Relaxed structures: amorphous SiO2/HfO2 with an oxide layer of 75% Ta and 25% C

Each slab has the added oxide between SiO2 below and HfO2 above. Learned potentials melted, quenched and relaxed it. DFT then relaxed only its middle, for up to 12 steps.

A slab (C2Hf24O115Si24Ta6), relaxed in r2SCAN:
171
Lattice="10.5 0 0 0 10.5 0 0 0 30" pbc="T T F"
O 5.003 0.852 5.344
O 7.592 0.254 5.354
O 8.409 8.034 5.359
O 2.281 0.068 5.63
O 10.147 10.115 5.58
O 7.334 5.437 5.731
O 4.732 4.597 5.794
O 6.743 2.852 5.899
Si 8.635 9.6 5.881
Si 6.46 1.243 6.014
Si 3.574 0.929 6.142
O 3.147 2.494 6.097
O 2.041 4.934 6.067
O 9.927 5.965 6.164
Si 8.407 6.592 6.189
Si 6.264 4.363 6.349
Si 3.355 4.049 6.482
Si 0.918 10.482 6.528
Si 0.693 5.272 6.935
O 0.814 1.424 7.251
O 8.428 9.501 7.491
O 3.861 0.274 7.618
O 6.341 0.931 7.607
O 0.218 3.897 7.6
O 7.872 6.981 7.682
O 0.94 9.397 7.732
O 5.873 8.886 7.798
O 6.105 4.55 7.981
O 3.555 4.084 8.108
O 1.153 6.205 8.163
Si 7.405 8.448 8.186
Si 0.314 2.493 8.341
Si 5.293 10.36 8.259
O 9.287 2.164 8.734
Si 4.897 4.13 9.021
Si 0.534 9.461 9.329
O 1.266 2.597 9.647
O 5.37 2.75 9.723
Si 1.052 6.621 9.697
O 9.714 10.324 9.706
O 0.188 7.97 9.781
O 7.436 8.325 9.797
O 5.145 10.386 9.848
Si 9.093 1.269 10.078
O 4.577 5.099 10.237
O 2.524 6.816 10.324
O 1.772 9.959 10.262
O 7.556 1.409 10.477
O 0.222 5.566 10.562
O 4.969 7.545 10.675
Si 6.353 2.392 10.963
Si 3.919 6.357 10.983
Si 6.51 7.873 11.044
Si 0.982 2.424 11.245
O 9.98 1.808 11.336
Si 5.198 10.354 11.463
O 6.87 3.784 11.617
O 7.13 6.546 11.743
Si 2.202 10.372 11.771
O 2.136 1.486 11.852
O 6.318 9.245 11.919
O 5.543 1.375 11.956
O 1.017 3.752 12.138
Si 0.166 5.142 12.118
O 3.741 9.937 12.067
O 9.103 4.898 12.383
Si 7.511 5.092 12.369
O 3.74 5.962 12.543
O 1.199 9.79 12.907
O 0.942 6.05 13.196
O 7.03 5.062 13.913
Hf 2.645 5.506 14.11
O 5.91 10.262 14.193
O 9.389 10.259 14.238
Si 0.519 10.212 14.334
O 2.521 3.56 14.541
O 1.082 1.202 14.79
O 7.904 2.201 14.798
C 5.186 9.63 14.831
O 9.534 4.758 15.128
Ta 7.477 3.897 15.363
O 4.409 8.992 15.415
Ta 8.043 0.295 15.535
O 1.084 9.266 15.513
O 3.778 6.223 15.556
O 5.659 3.475 15.841
C 0.057 4.644 15.812
Ta 1.997 2.43 15.918
O 0.907 5.645 15.99
O 7.5 9.142 16.176
O 3.401 1.039 16.344
O 0.386 3.509 16.372
O 6.241 0.915 16.468
O 6.328 6.854 16.54
O 9.273 0.686 16.774
Ta 5.068 2.184 17.086
O 3.214 3.538 17.06
O 7.989 4.219 17.086
Ta 4.571 7.038 17.114
O 9.262 7.265 17.121
Hf 2.198 9.821 17.116
O 2.679 7.83 17.255
Hf 0.65 6.898 17.71
Ta 7.648 7.851 17.743
O 1.258 1.161 17.846
O 5.299 8.55 18.193
O 0.633 8.968 18.291
O 6.254 2.727 18.438
O 4.696 5.796 18.565
Hf 9.714 0.278 18.683
O 10.08 5.298 18.652
O 8.325 9.318 18.796
Hf 3.222 4.344 18.918
O 3.946 2.214 18.952
Hf 8.411 3.921 19.04
O 1.976 5.899 18.967
O 2.951 9.907 19.01
O 7.381 6.377 19.056
O 8.994 2.025 19.174
Hf 2.118 1.495 19.79
O 1.653 3.495 19.913
Hf 4.873 9.328 20.07
O 6.063 0.457 20.211
O 0.592 0.242 20.322
Hf 1.576 8.862 20.318
Hf 5.594 2.335 20.364
O 6.87 4.018 20.389
Hf 0.515 5.33 20.442
Hf 5.946 5.877 20.403
O 0.307 7.354 20.442
O 4.294 4.224 20.669
O 3.307 7.947 20.724
O 9.407 4.237 20.823
O 5.872 7.771 20.785
O 3.603 0.665 20.87
O 2.143 2.36 22.353
O 7.392 2.363 22.364
O 2.14 5.864 22.357
O 7.388 5.866 22.37
O 2.139 9.355 22.353
O 7.386 9.359 22.366
O 4.672 2.359 22.554
O 9.919 2.361 22.558
O 4.67 5.859 22.551
O 9.917 5.861 22.558
O 4.668 9.357 22.559
O 9.915 9.356 22.562
Hf 3.558 0.608 22.836
Hf 8.807 0.609 22.848
Hf 3.556 4.109 22.836
Hf 3.553 7.607 22.839
Hf 8.804 4.109 22.851
Hf 8.801 7.609 22.852
Hf 0.897 2.357 23.941
Hf 6.142 2.358 23.948
Hf 0.891 5.858 23.944
Hf 0.895 9.355 23.943
Hf 6.136 5.858 23.951
Hf 6.14 9.357 23.951
O 2.19 0.605 24.307
O 7.437 0.61 24.319
O 2.19 4.104 24.31
O 7.436 4.106 24.325
O 2.19 7.611 24.317
O 7.436 7.613 24.331
O 4.995 0.61 24.37
O 10.25 0.609 24.37
O 4.993 4.111 24.367
O 10.249 4.111 24.372
O 4.993 7.605 24.37
O 10.247 7.606 24.375

A slab (C2Hf24O115Si24Ta6), relaxed in r2SCAN:
171
Lattice="10.5 0 0 0 10.5 0 0 0 30" pbc="T T F"
O 1.678 7.81 5.192
O 2.26 10.498 5.425
O 1.025 2.388 5.635
O 1.518 5.007 5.69
O 9.948 6.637 5.657
O 4.038 8.484 5.844
O 7.526 5.428 5.963
Si 1.042 6.544 5.974
Si 2.509 8.99 5.95
Si 2.102 1.363 6.3
O 3.497 2.172 6.29
O 5.216 6.1 6.325
O 5.747 3.474 6.365
Si 0.705 3.779 6.41
O 9.637 4.157 6.383
O 5.687 0.768 6.45
Si 9.001 5.64 6.512
Si 6.244 4.941 6.811
Si 4.978 2.168 6.905
Si 4.938 7.596 6.853
O 6.199 8.6 7.125
O 2.074 9.091 7.503
O 1.365 6.654 7.573
Si 6.011 10.142 7.591
O 1.629 1.094 7.849
O 0.963 3.523 8.012
O 8.922 6.267 8.004
O 4.189 7.248 8.221
O 7.383 0.137 8.259
O 9.574 1.588 8.308
O 6.573 4.87 8.418
O 4.911 2.234 8.548
Si 1.471 7.997 8.498
O 4.709 10.22 8.617
Si 0.591 2.062 8.652
O 10.448 8.305 8.925
Si 8.236 1.189 9.127
Si 9.379 7.164 9.248
O 7.524 2.587 9.459
Si 4.564 1.017 9.568
Si 6.974 4.063 9.795
Si 3.873 7.361 9.813
O 2.346 7.882 9.843
O 8.166 8.007 9.902
O 0.581 2.091 10.26
O 10.184 6.205 10.275
O 8.614 0.202 10.403
O 3.18 1.165 10.399
O 3.983 5.874 10.351
O 5.72 0.931 10.677
O 8.122 4.773 10.692
O 5.708 3.982 10.797
O 4.754 8.22 10.854
Si 8.338 9.217 11
O 3.081 3.68 11.099
Si 4.339 4.663 11.303
Si 9.499 5.277 11.389
Si 3.029 2.183 11.678
Si 0.264 2.508 11.801
O 0.009 4.107 11.825
O 6.972 9.099 11.835
O 9.504 8.785 12.062
Si 5.48 8.664 12.23
Si 5.519 0.963 12.289
O 1.662 2.041 12.523
O 9.536 1.861 12.58
O 4.331 2.027 12.633
O 9.208 6.185 12.693
O 4.835 10.058 12.757
O 6.939 1.252 12.892
O 4.438 5.066 12.881
Si 9.412 7.695 13.269
O 5.442 7.65 13.505
O 2.253 9.747 13.819
Ta 8.395 1.588 14.144
O 8.061 7.96 14.131
O 0.148 7.774 14.282
C 2.856 0.056 14.394
O 2.634 6.912 14.462
Ta 4.038 5.81 14.575
O 8.873 0.013 14.923
O 3.415 0.864 14.986
O 6.917 2.21 15.249
Ta 6.595 7.959 15.249
O 9.661 2.368 15.37
C 9.832 4.865 15.627
O 8.681 4.979 15.558
Ta 1.46 8.187 15.646
O 3.31 4.454 15.697
O 0.496 4.807 15.699
O 5.357 6.52 15.711
O 6.123 9.653 15.756
O 0.757 9.854 16.12
O 3.254 8.657 16.246
Hf 9.97 0.807 16.543
Hf 6.195 1.148 16.724
O 7.732 7.37 16.73
O 4.292 2.332 17.143
O 1.008 7.22 17.119
O 1.285 2.164 17.159
Ta 2.751 3.365 17.212
O 8.072 0.833 17.343
Hf 4.11 8.82 17.967
O 5.236 10.418 18.097
O 2.465 4.89 18.471
Ta 7.41 6.973 18.539
O 5.773 7.781 18.522
O 6.328 2.077 18.666
O 6.739 5.228 18.716
O 10.022 0.242 18.78
O 2.769 10.442 18.834
O 9.78 2.802 18.927
O 9.869 5.741 18.974
Hf 1.16 6.603 19.087
O 2.807 2.57 19.152
Hf 8.172 1.608 19.3
Hf 4.472 1.369 19.357
Hf 0.967 1.69 19.369
O 3.078 7.828 19.367
O 8.43 8.196 19.581
O 0.755 8.273 20.199
Hf 9.652 4.351 20.433
Hf 9.64 9.479 20.43
Hf 6.272 4.414 20.517
Hf 2.544 9.403 20.547
O 4.721 3.02 20.571
O 7.921 3.154 20.578
Hf 2.906 4.187 20.554
O 0.97 3.12 20.743
O 8.202 0.373 20.844
O 4.251 0.165 20.911
O 1.001 0.288 20.917
O 4.469 5.494 20.926
O 1.243 5.602 20.873
O 7.996 5.623 20.992
O 2.754 4.375 22.605
O 6.256 4.375 22.606
O 9.757 4.377 22.608
O 2.756 9.625 22.593
O 6.253 9.628 22.594
O 9.756 9.631 22.592
O 2.755 1.651 22.788
O 6.255 1.652 22.792
O 9.755 1.656 22.79
O 2.756 6.899 22.799
O 6.257 6.9 22.798
O 9.756 6.902 22.788
Hf 1.005 0.537 23.075
Hf 4.504 0.535 23.074
Hf 8.005 0.538 23.075
Hf 1.005 5.785 23.088
Hf 4.506 5.785 23.09
Hf 8.006 5.784 23.09
Hf 2.756 3.117 24.184
Hf 6.255 3.117 24.186
Hf 9.756 3.118 24.188
Hf 2.756 8.374 24.181
Hf 6.257 8.374 24.18
Hf 9.756 8.372 24.175
O 1.004 9.663 24.546
O 4.504 9.665 24.547
O 8.002 9.664 24.544
O 1.005 1.968 24.606
O 4.504 1.969 24.604
O 8.005 1.969 24.608
O 1.007 4.411 24.561
O 4.504 4.411 24.559
O 8.005 4.41 24.562
O 1.001 7.223 24.61
O 4.506 7.224 24.613
O 8.009 7.225 24.61

A slab (C2Hf24O115Si24Ta6), relaxed in r2SCAN:
171
Lattice="10.5 0 0 0 10.5 0 0 0 30" pbc="T T F"
O 5.72 2.302 5.247
O 0.426 2.668 5.182
O 3.056 2.138 5.304
O 8.345 2.953 5.334
O 6.562 4.777 5.812
Si 6.883 3.196 5.942
Si 9.728 3.36 6.042
Si 4.426 1.811 6.095
Si 1.737 2.535 6.138
O 4.343 6.039 6.137
O 10.031 4.957 6.168
O 3.531 8.483 6.215
O 1.696 6.511 6.316
O 4.562 0.267 6.471
Si 3.181 6.99 6.717
O 1.871 3.975 6.906
Si 5.746 5.693 6.861
Si 0.891 5.282 7.008
O 1.403 1.349 7.214
O 6.633 6.939 7.349
Si 4.098 9.515 7.338
O 4.299 2.592 7.518
O 6.863 2.815 7.537
O 9.836 2.84 7.597
O 9.449 0.381 8.072
Si 0.095 1.511 8.169
O 5.412 4.876 8.223
O 5.341 8.984 8.227
Si 5.512 3.273 8.337
O 3.284 7.019 8.351
O 7.892 8.933 8.399
O 0.522 5.616 8.546
O 2.936 9.624 8.489
Si 6.588 8.017 8.553
Si 2.666 8.26 9.237
Si 8.539 10.152 9.242
O 1.088 8.007 9.393
O 0.571 1.6 9.717
O 5.608 2.56 9.762
Si 0.754 6.496 9.911
O 6.529 7.125 9.861
O 7.572 0.77 9.971
O 9.188 9.325 10.491
O 3.384 8.227 10.663
O 2.762 0.568 10.841
Si 6.356 1.52 10.76
O 2.096 6.002 10.796
O 9.482 3.734 10.896
O 9.969 6.761 10.889
Si 1.389 1.396 11.088
O 5.354 0.332 11.268
Si 6.511 6.582 11.369
Si 3.332 6.846 11.515
Si 9.179 8.07 11.53
O 1.816 2.849 11.719
O 6.839 5.028 11.706
O 4.927 6.589 11.737
O 4.359 3.88 11.768
Si 3.898 0.372 11.987
C 9.533 3.889 12.047
O 7.707 7.51 12.021
O 6.658 2.481 12.061
O 0.547 0.536 12.171
Si 5.88 3.9 12.42
Si 3.163 3.126 12.598
O 9.907 8.71 12.836
O 3.561 9.613 12.924
O 3.793 1.666 12.959
O 2.93 7.102 13.059
O 9.591 4.035 13.196
Si 10.492 10.128 13.386
Si 3.729 8.277 13.822
O 2.909 3.995 13.928
O 5.606 4.221 13.997
O 9.374 0.568 14.111
O 5.335 8.29 14.2
O 1.011 9.757 14.586
O 8.057 5.56 15.21
O 1.918 1.574 15.294
O 3.033 8.418 15.271
Ta 4.163 4.314 15.367
O 4.2 0.11 15.5
O 7.2 10.42 15.456
C 7.789 6.622 15.564
O 4.061 6.138 15.726
Ta 5.655 9.461 15.687
Ta 8.792 1.037 15.834
O 4.648 2.514 15.91
O 7.541 7.707 15.925
Ta 2.347 10.286 15.872
O 7.549 2.479 16.025
O 10.081 2.425 16.259
O 2.508 3.969 16.57
Ta 1.359 2.547 16.846
Ta 6.066 2.607 17.126
O 5.476 4.48 17.178
Hf 3.381 7.338 17.173
O 5.235 8.658 17.277
O 9.221 10.445 17.275
O 2.207 9.075 17.404
O 1.999 0.896 17.631
O 5.768 0.812 17.724
O 1.891 6.287 17.811
O 0.876 3.137 18.739
O 4.374 6.621 18.817
O 6.745 3.145 18.913
O 7.303 8.631 19.046
O 0.307 8.564 19.115
Hf 1.868 4.958 19.234
Hf 9.077 9.685 19.181
O 3.748 3.854 19.292
Hf 5.62 4.99 19.341
Hf 1.862 9.974 19.319
Hf 5.746 10.006 19.271
O 3.82 9.282 19.416
O 7.406 5.84 19.477
O 7.697 0.497 19.897
O 10.472 0.51 19.869
O 0.073 5.588 19.945
O 2.33 1.154 20.384
O 5.296 1.122 20.451
Hf 0.425 2.318 20.595
Hf 7.193 2.253 20.663
Hf 3.799 2.46 20.719
O 2.342 6.326 20.683
Hf 0.457 7.314 20.705
Hf 7.197 7.358 20.665
Hf 3.914 7.578 20.656
O 9.062 3.025 21.046
O 5.439 6.269 21.021
O 9.063 8.391 21.054
O 2.008 8.804 21.131
O 5.684 8.815 21.119
O 1.978 3.569 21.197
O 5.624 3.599 21.175
O 0.319 2.305 22.813
O 3.821 2.305 22.81
O 7.329 2.303 22.814
O 0.319 7.556 22.803
O 3.82 7.557 22.803
O 7.324 7.552 22.805
O 0.317 4.83 23.005
O 3.818 4.829 23.006
O 7.321 4.829 23.006
O 0.319 10.083 22.997
O 3.823 10.083 22.999
O 7.322 10.08 22.994
Hf 2.067 3.715 23.296
Hf 5.569 3.717 23.297
Hf 9.069 3.712 23.3
Hf 2.069 8.969 23.283
Hf 5.571 8.966 23.287
Hf 9.07 8.962 23.283
Hf 0.319 1.048 24.393
Hf 7.322 1.045 24.392
Hf 3.822 1.052 24.392
Hf 0.318 6.304 24.389
Hf 3.817 6.305 24.39
Hf 7.32 6.302 24.392
O 2.071 2.342 24.767
O 5.569 2.343 24.767
O 9.07 2.34 24.775
O 2.067 5.155 24.82
O 5.569 5.157 24.819
O 9.067 5.153 24.823
O 2.066 7.596 24.756
O 5.566 7.597 24.762
O 9.07 7.594 24.761
O 2.07 10.401 24.812
O 5.574 10.401 24.815
O 9.068 10.396 24.813

A slab (C2Hf24O115Si24Ta6), relaxed in r2SCAN:
171
Lattice="10.5 0 0 0 10.5 0 0 0 30" pbc="T T F"
O 8.34 2.939 5.182
O 9.342 5.638 5.421
O 2.795 9.296 5.612
O 0.24 7.899 5.745
O 4.373 0.968 5.77
O 0.444 3.66 5.78
Si 9.357 4.074 5.868
O 2.63 5.498 5.886
O 7.881 7.636 6.142
O 5.598 9.187 6.192
O 5.832 3.13 6.31
Si 9.432 7.019 6.289
Si 4.148 9.952 6.317
O 2.979 3.093 6.387
Si 1.805 4.212 6.512
O 5.072 6.774 6.479
Si 1.552 8.604 6.485
Si 4.413 2.364 6.618
Si 7.42 2.819 6.59
Si 6.339 7.835 6.756
Si 3.541 6.37 6.934
O 8.438 3.956 7.266
O 2.469 7.542 7.349
O 0.802 9.751 7.348
O 7.462 1.465 7.523
O 9.897 6.681 7.829
O 3.784 10.035 7.91
O 1.189 4.68 7.968
O 4.423 2.023 8.206
O 3.766 5.393 8.209
O 6.7 7.83 8.334
Si 0.62 0.262 8.588
O 9.77 1.144 8.574
O 1.883 1.278 8.588
Si 3.447 0.871 8.771
Si 0.252 5.694 8.829
O 6.309 5.125 8.923
Si 8.202 1.289 8.978
Si 4.746 5.272 9.459
Si 6.646 6.661 9.487
O 9.706 4.838 9.706
O 7.804 2.593 9.85
O 7.805 0.029 9.945
O 1.17 6.549 9.895
O 0.584 9.858 9.91
O 5.133 6.717 10.186
O 3.694 0.632 10.339
O 4.084 4.166 10.411
O 7.921 6.598 10.478
Si 8.971 5.44 11.021
Si 7.491 2.857 11.419
Si 1.069 6.797 11.514
Si 0.523 9.814 11.514
Si 7.952 10.47 11.582
O 5.94 3.019 11.792
O 8.252 4.229 11.821
Si 3.197 0.826 11.87
Si 4.459 3.62 11.896
O 10.17 6.064 11.918
O 1.024 8.353 11.931
O 9.456 9.951 11.984
O 1.617 0.419 12.06
O 6.68 9.596 12.143
O 7.928 1.488 12.184
O 3.451 2.393 12.296
O 2.38 6.28 12.329
O 4.15 10.319 12.709
O 4.671 7.714 12.751
O 4.47 4.914 12.877
Si 5.298 9.204 12.952
Si 3.792 6.379 13.142
O 7.681 7.275 13.314
O 9.794 7.354 14.124
C 8.532 7.602 14.08
O 5.656 9.368 14.556
O 3.606 6.462 14.765
O 8.239 8.382 15.241
O 0.841 9.065 15.813
O 8.99 5.653 15.94
Ta 6.828 9.46 15.977
O 5.586 2.992 16.137
Ta 10.346 7.491 16.057
O 7.383 0.709 16.207
O 2.818 1.038 16.516
O 1.311 6.496 16.505
Ta 3.297 6.206 16.609
O 8.303 3.645 16.665
O 2.895 4.344 16.673
C 9.114 4.688 16.73
Hf 3.806 2.604 17.021
O 3.31 8.214 17.177
Hf 1.925 9.914 17.233
Ta 6.926 2.352 17.286
O 6.019 8.724 17.414
O 4.945 5.852 17.465
O 10.064 4.674 17.578
O 9.472 8.062 17.569
O 0.292 0.817 17.742
O 5.284 1.265 17.836
O 6.32 3.499 18.803
O 7.78 1.215 18.862
Hf 4.555 8.218 18.878
O 1.183 9.091 18.935
O 3.68 2.935 19.133
O 3.31 6.421 19.119
O 3.405 10.067 19.079
Ta 9.981 1.411 19.248
O 0.837 3.119 19.217
O 8.972 3.183 19.29
O 8.749 6.242 19.337
O 0.701 6.383 19.308
Hf 4.875 4.965 19.452
Hf 9.961 8.065 19.525
Ta 10.169 4.736 19.63
Hf 4.812 0.927 19.726
O 9.375 10.028 19.658
O 5.803 6.838 19.782
O 5.834 9.631 19.906
O 0.966 1.08 20.555
Hf 7.447 2.99 20.645
Hf 2.218 2.958 20.68
Hf 2.023 9.786 20.706
Hf 7.619 10.262 20.661
Hf 7.434 6.357 20.792
Hf 2.123 6.511 20.762
O 6.234 1.41 21.034
O 6.254 4.665 20.971
O 3.468 8.234 21.046
O 0.994 4.69 21.082
O 3.527 4.736 21.099
O 8.366 8.236 21.071
O 3.416 1.232 21.203
O 8.822 1.414 21.231
O 8.84 4.701 21.217
O 0.817 8.173 21.185
O 7.601 3.005 22.842
O 7.602 6.505 22.842
O 7.6 10.006 22.843
O 2.349 3.005 22.852
O 2.351 6.504 22.854
O 2.349 10.007 22.853
O 4.875 3.001 23.048
O 10.128 3.002 23.043
O 4.876 6.5 23.046
O 10.129 6.502 23.041
O 4.875 10.001 23.048
O 10.127 10 23.044
Hf 3.762 1.251 23.34
Hf 9.014 1.251 23.328
Hf 3.762 4.75 23.339
Hf 9.014 4.751 23.327
Hf 3.764 8.25 23.338
Hf 9.015 8.251 23.327
Hf 1.097 3 24.435
Hf 6.351 3 24.429
Hf 1.097 6.5 24.435
Hf 6.351 6.5 24.429
Hf 1.097 10 24.436
Hf 6.351 9.999 24.43
O 2.392 1.254 24.812
O 7.644 1.253 24.8
O 2.392 4.751 24.811
O 7.644 4.753 24.798
O 2.392 8.253 24.809
O 7.643 8.252 24.797
O 5.205 1.25 24.861
O 10.451 1.251 24.855
O 5.204 4.75 24.86
O 10.45 4.752 24.857
O 5.204 8.25 24.86
O 10.45 8.249 24.857

A slab (C2Hf24O115Si24Ta6), relaxed in r2SCAN:
171
Lattice="10.5 0 0 0 10.5 0 0 0 30" pbc="T T F"
O 6.88 1.986 5.323
O 9.453 3.037 5.312
O 0.9 5.006 5.416
O 8.8 5.603 5.537
O 7.811 8.13 5.558
O 8.746 0.333 5.696
O 3.539 5.602 5.714
O 6.226 5.941 5.816
Si 8.409 1.913 5.899
Si 9.922 4.499 5.932
O 1.839 7.519 5.927
O 4.389 0.881 5.975
O 4.967 3.49 6.021
Si 5.539 1.998 6.245
Si 2.026 5.938 6.18
Si 7.684 6.596 6.159
O 10.185 8.838 6.245
O 2.057 10.131 6.227
Si 4.941 5.082 6.332
Si 8.664 9.329 6.306
Si 1.22 8.806 6.669
Si 3.386 0.126 7.017
O 8.416 2.32 7.47
O 10.035 4.465 7.561
O 3.985 9.291 7.702
O 5.978 1.661 7.791
O 1.813 5.718 7.781
O 7.998 6.759 7.774
O 8.048 9.364 7.826
O 4.933 5.23 7.936
O 3.024 1.074 8.26
O 1.264 8.725 8.291
O 1.68 3.224 8.358
Si 0.859 4.606 8.475
O 5.887 7.891 8.485
Si 7.259 2.281 8.585
Si 7.469 8.053 8.626
Si 4.512 8.521 9.004
Si 2.786 2.371 9.159
O 6.725 3.714 9.218
Si 5.236 4.353 9.226
O 4.147 3.214 9.367
O 3.581 7.174 9.424
O 9.984 10.117 9.552
O 7.771 1.248 9.721
Si 0.776 9.164 9.78
O 0.546 5.099 9.967
O 7.701 8.137 10.226
C 3.739 6.212 10.252
O 4.459 9.375 10.302
O 4.863 5.55 10.374
Si 9.014 0.526 10.518
O 0.61 7.707 10.493
O 2.313 2.017 10.626
O 1.793 9.972 10.735
O 2.764 5.857 10.962
Si 1.049 6.253 10.978
O 9.852 1.742 11.138
O 8.422 5.301 11.085
Si 2.301 0.748 11.633
C 7.805 4.526 11.701
O 8.605 10.019 11.699
Si 7.564 8.77 11.788
Si 4.583 9.524 11.941
O 6.176 9.569 12.075
O 3.786 0.428 12.179
O 7.163 3.75 12.283
O 0.804 6.055 12.507
Si 10.394 2.025 12.65
O 10.482 3.626 12.704
O 1.296 1.2 12.795
O 3.897 8.376 12.804
O 7.776 7.691 12.931
Si 0.164 4.982 13.574
O 9.405 1.478 13.771
O 9.296 5.665 14.01
O 1.228 4.623 14.7
Ta 7.873 6.761 14.751
Hf 3.723 8.245 14.846
O 6.545 5.555 14.918
O 2.785 6.615 15.347
O 5.489 8.39 15.523
O 2.567 9.658 15.477
Ta 9.259 1.61 15.674
O 5.284 0.549 15.9
O 8.072 8.315 15.851
O 8.592 3.287 16.034
Si 1.871 5.438 15.968
O 7.962 0.489 16.131
O 0.355 1.142 16.449
O 8.492 6.007 16.511
O 5.272 3.466 16.666
O 0.322 8.765 16.747
O 2.8 4.429 16.85
Hf 7.149 4.478 16.81
Hf 6.59 9.589 16.782
O 0.65 5.875 16.921
Ta 1.569 10.128 17.048
O 2.957 1.249 17.329
Ta 4.739 1.643 17.271
Hf 9.389 7.596 17.541
O 5.712 5.883 17.66
Ta 4.269 4.783 18.104
O 5.979 0.642 18.343
O 8.487 9.35 18.26
O 5.907 8.617 18.387
O 2.641 9.351 18.352
O 7.241 3.689 18.605
O 2.873 6.162 18.633
O 0.777 3.218 18.762
Hf 1.024 5.223 18.88
O 4.55 3.115 19.04
O 8.075 6.809 19.031
O 0.457 10.411 19.017
O 0.037 6.924 19.146
Hf 6.176 7.079 19.632
Hf 9.207 10.074 19.936
O 4.818 5.436 19.993
Hf 2.167 10.177 20.14
O 3.92 0.488 20.184
Hf 5.632 10.15 20.188
O 9.213 1.646 20.313
Hf 6.225 3.411 20.262
Ta 0.098 2.813 20.447
O 9.958 4.692 20.363
O 4.555 8.208 20.409
Hf 3.213 6.787 20.572
Hf 9.182 6.567 20.707
O 6.62 1.481 20.815
O 1.95 5.141 20.815
O 7.014 8.631 20.832
O 1.521 1.581 20.889
O 7.203 5.166 20.912
O 1.947 8.345 20.907
O 9.588 8.499 20.921
O 0.341 3.247 22.491
O 5.592 3.252 22.5
O 0.34 6.75 22.491
O 5.592 6.752 22.498
O 0.342 10.252 22.495
O 5.593 10.254 22.499
O 2.872 3.253 22.687
O 8.121 3.254 22.693
O 2.872 6.751 22.691
O 8.121 6.755 22.698
O 2.873 10.251 22.69
O 8.123 10.256 22.694
Hf 1.758 1.501 22.972
Hf 7.007 1.504 22.982
Hf 1.759 5 22.973
Hf 7.01 5.004 22.983
Hf 1.759 8.501 22.975
Hf 7.01 8.505 22.981
Hf 4.343 3.251 24.082
Hf 9.597 3.251 24.08
Hf 4.346 6.75 24.083
Hf 9.599 6.752 24.083
Hf 4.345 10.251 24.082
Hf 9.597 10.254 24.082
O 0.395 5 24.448
O 0.395 1.502 24.451
O 3.2 1.504 24.498
O 5.643 1.501 24.459
O 8.452 1.505 24.507
O 3.2 5.001 24.504
O 5.644 5.003 24.458
O 8.454 5.002 24.509
O 0.395 8.497 24.451
O 3.201 8.502 24.505
O 5.643 8.501 24.455
O 8.453 8.508 24.509
